Relaxed point defects in Mo2FeAl3 (R-3m)

Each is one defect in a periodic cell, named by the atoms that it adds and removes. Nearby atoms may have rearranged, and its site needn't be the most stable one. Unless it was free, the lattice is the bulk crystal's, which may come from another functional.

One Mo vacancy (Al24Fe8Mo15, net moment 14.6 μB), relaxed in r2SCAN:
47
Lattice="-5.0305 2.9044 7.6541 -5.0305 -2.9044 -7.6541 0 -5.8087 7.6541" pbc="T T T"
Fe -5.032 -5.711 -3.835
Fe -7.443 -1.511 -3.847
Fe -2.601 -1.499 -3.835
Al -5.089 -2.87 -3.352
Al -3.784 -5.083 -1.9
Al -2.521 -2.894 -1.9
Al -8.825 -0.714 -1.875
Mo -5.06 -2.887 -0.422
Fe -7.535 -4.364 0.01
Fe -2.516 -4.356 0.003
Fe -5.018 -0.005 0.01
Mo -5.015 -5.773 0.574
Mo -2.538 -1.483 0.574
Mo -7.588 -1.428 0.595
Al -3.891 -7.915 1.868
Al -7.418 -5.904 1.883
Al -2.511 -5.809 1.947
Al -6.302 -3.622 1.948
Al -3.785 -3.623 1.931
Al -1.255 -3.633 1.947
Al -5.045 -1.444 1.948
Al -0.121 -1.386 1.868
Al -3.626 0.663 1.883
Mo -5.02 -5.769 3.249
Mo -2.544 -1.481 3.249
Mo -7.589 -1.427 3.215
Fe -5.042 -2.898 3.846
Mo -7.56 -4.382 4.4
Mo -2.524 -4.351 4.406
Mo -5.015 0.026 4.4
Al -3.781 -6.528 5.746
Al -5.046 -4.353 5.735
Al -6.302 -2.17 5.721
Al -3.784 -2.167 5.735
Al -1.268 -2.174 5.746
Al -6.315 -6.516 5.786
Al -2.545 0.014 5.786
Mo -2.512 -4.358 7.035
Mo -7.568 -4.339 7.086
Mo -5.057 0.01 7.086
Fe -0.226 -5.678 7.683
Mo -5.013 -2.914 8.236
Al -6.288 -5.071 9.586
Al -3.783 -0.732 9.586
Mo -4.985 -2.931 10.901
Al -6.303 -3.63 13.326
Al -5.038 -1.439 13.326

One Fe vacancy (Al24Fe7Mo16, net moment 11.3 μB), relaxed in r2SCAN:
47
Lattice="-5.0305 2.9044 7.6541 -5.0305 -2.9044 -7.6541 0 -5.8087 7.6541" pbc="T T T"
Fe -2.515 -1.452 -3.827
Mo -5.031 -2.904 -3.288
Al -3.776 -5.082 -1.92
Al -2.517 -2.902 -1.92
Al -6.289 -0.729 -1.92
Al -3.772 -0.729 -1.92
Al -5.031 -7.264 -1.745
Al -8.806 -0.725 -1.745
Al -1.255 -0.725 -1.745
Mo -5.031 -2.904 -0.573
Fe -2.515 -4.357 0
Fe -5.031 0 0
Mo -5.031 -5.707 0.573
Mo -7.457 -1.503 0.573
Mo -2.604 -1.503 0.573
Al -2.513 -5.811 1.92
Al -1.254 -3.631 1.92
Al -6.289 0.729 1.92
Al -3.772 0.729 1.92
Al -6.29 -3.632 1.957
Al -3.771 -3.632 1.957
Al -5.031 -1.45 1.957
Mo -5.031 -5.85 3.235
Mo -7.581 -1.432 3.235
Mo -2.48 -1.432 3.235
Fe -5.031 -2.904 3.827
Fe 0 -2.904 3.827
Fe -2.515 1.452 3.827
Mo -7.581 -4.377 4.419
Mo -2.48 -4.377 4.419
Mo -5.031 0.041 4.419
Al -5.031 -4.359 5.697
Al -6.29 -2.177 5.697
Al -3.771 -2.177 5.697
Al -1.254 -2.178 5.734
Al -2.513 0.003 5.734
Mo -7.457 -4.306 7.081
Mo -2.604 -4.306 7.081
Mo -5.031 -0.102 7.081
Fe -2.515 -1.452 7.654
Mo -5.031 -2.904 8.227
Al -8.806 -5.084 9.399
Al -1.255 -5.084 9.399
Al -5.031 1.455 9.399
Al -2.517 -2.907 9.574
Al -3.776 -0.727 9.574
Mo -5.031 -2.904 10.943

One Al vacancy (Al23Fe8Mo16, net moment 14.1 μB), relaxed in r2SCAN:
47
Lattice="-5.0305 2.9044 7.6541 -5.0305 -2.9044 -7.6541 0 -5.8087 7.6541" pbc="T T T"
Mo -5.069 -2.902 -3.261
Al -3.758 -4.919 -1.947
Al -3.758 -0.89 -1.88
Mo -5.069 -2.907 -0.566
Fe -2.515 -4.17 -0.04
Fe -5.001 -0.01 -0.007
Fe -0.03 -0.01 -0.007
Mo -5.02 -5.798 0.576
Mo -2.515 -1.463 0.624
Mo -7.546 -1.447 0.579
Al -6.287 -7.984 1.916
Al -2.515 -5.809 1.914
Al -6.287 -3.634 1.911
Al -3.779 -3.633 1.946
Al -1.252 -3.633 1.946
Al -5.031 -1.452 1.914
Al 0 -1.452 1.914
Mo -2.515 -1.458 3.248
Mo -7.546 -1.441 3.203
Mo -5.02 -5.819 3.251
Fe -7.546 -7.246 3.826
Fe -10.031 -2.895 3.834
Fe -5.06 -2.895 3.834
Fe -7.546 1.265 3.867
Mo -2.515 -4.407 4.415
Mo -7.546 -4.319 4.423
Mo -4.992 0.003 4.393
Al -8.805 -6.526 5.749
Al -6.287 -6.526 5.749
Al -5.031 -4.357 5.741
Al 0 -4.357 5.741
Al -3.774 -2.187 5.733
Al -1.256 -2.187 5.733
Al -6.303 -2.015 5.707
Al -2.515 0 5.741
Al -6.303 2.015 5.774
Mo -2.515 -4.394 7.058
Mo -7.546 -4.306 7.066
Mo -4.992 -0.003 7.088
Fe -2.515 -1.468 7.655
Mo -5.041 -2.894 8.23
Al -8.809 -5.08 9.535
Al -6.282 -5.08 9.535
Al -3.774 -5.08 9.57
Al -2.515 -2.904 9.568
Al -3.774 -0.729 9.565
Mo -5.041 -2.915 10.905
